Relaxed crystal structures

YMnOs (Imma), relaxed in r2SCAN:
{"group": "Imma", "cell": {"a": 5.26, "b": 5.316, "c": 7.763}, "sites": [["Y", "4e", 0, 0.25, 0.6229], ["Mn", "4a", 0, 0, 0], ["Os", "4c", 0.25, 0.25, 0.25]]}

CaMnSi (I4/mmm), relaxed in r2SCAN:
{"group": "I4/mmm", "cell": {"a": 4.074, "c": 14.765}, "sites": [["Ca", "4e", 0, 0, 0.3329], ["Mn", "4c", 0, 0.5, 0], ["Si", "4e", 0, 0, 0.1045]]}

YMnSi (I4/mmm), relaxed in r2SCAN:
{"group": "I4/mmm", "cell": {"a": 4.001, "c": 14.591}, "sites": [["Y", "4e", 0, 0, 0.3293], ["Mn", "4c", 0, 0.5, 0], ["Si", "4e", 0, 0, 0.1138]]}

CaMnSi (I4/mmm), relaxed in r2SCAN:
{"group": "I4/mmm", "cell": {"a": 4.165, "c": 43.255}, "sites": [["Ca", "4e", 0, 0, 0.4427], ["Ca", "4e", 0, 0, 0.1127], ["Ca", "4e", 0, 0, 0.2775], ["Mn", "4c", 0, 0.5, 0], ["Mn", "8g", 0, 0.5, 0.1676], ["Si", "4e", 0, 0, 0.0368], ["Si", "4e", 0, 0, 0.3668], ["Si", "4e", 0, 0, 0.2021]]}

BaMn2Si2 (I4/mmm), relaxed in r2SCAN:
{"group": "I4/mmm", "cell": {"a": 4.423, "c": 10.602}, "sites": [["Ba", "2a", 0, 0, 0], ["Mn", "4d", 0, 0.5, 0.25], ["Si", "4e", 0, 0, 0.3762]]}

BaMnSi (P4mm), relaxed in r2SCAN:
{"group": "P4mm", "cell": {"a": 4.385, "c": 26.069}, "sites": [["Ba", "1a", 0, 0, 0], ["Ba", "1b", 0.5, 0.5, 0.2048], ["Ba", "1a", 0, 0, 0.3187], ["Ba", "1b", 0.5, 0.5, 0.5243], ["Ba", "1a", 0, 0, 0.6586], ["Ba", "1b", 0.5, 0.5, 0.7925], ["Mn", "2c", 0.5, 0, 0.1026], ["Mn", "2c", 0.5, 0, 0.4196], ["Mn", "2c", 0.5, 0, 0.8979], ["Si", "1b", 0.5, 0.5, 0.0503], ["Si", "1a", 0, 0, 0.1559], ["Si", "1b", 0.5, 0.5, 0.3656], ["Si", "1a", 0, 0, 0.4711], ["Si", "1a", 0, 0, 0.8471], ["Si", "1b", 0.5, 0.5, 0.95]]}

MnRuOs (Amm2), relaxed in r2SCAN:
{"group": "Amm2", "cell": {"a": 4.272, "b": 8.124, "c": 4.682}, "sites": [["Mn", "4d", 0, 0.3332, 0], ["Ru", "2a", 0, 0, -0.0013], ["Ru", "2b", 0.5, 0, 0.3299], ["Os", "4e", 0.5, 0.1651, 0.836]]}

ReMnRu (Amm2), relaxed in r2SCAN:
{"group": "Amm2", "cell": {"a": 4.373, "b": 8.132, "c": 4.657}, "sites": [["Mn", "4d", 0, 0.3372, 0], ["Ru", "2a", 0, 0, -0.0011], ["Ru", "2b", 0.5, 0, 0.354], ["Re", "4e", 0.5, 0.1673, 0.8473]]}

MnRuOs (Amm2), relaxed in PBE:
{"group": "Amm2", "cell": {"a": 4.206, "b": 8.065, "c": 4.65}, "sites": [["Mn", "4d", 0, 0.3321, 0], ["Ru", "2a", 0, 0, -0.002], ["Ru", "2b", 0.5, 0, 0.3379], ["Os", "4e", 0.5, 0.1699, 0.8285]]}
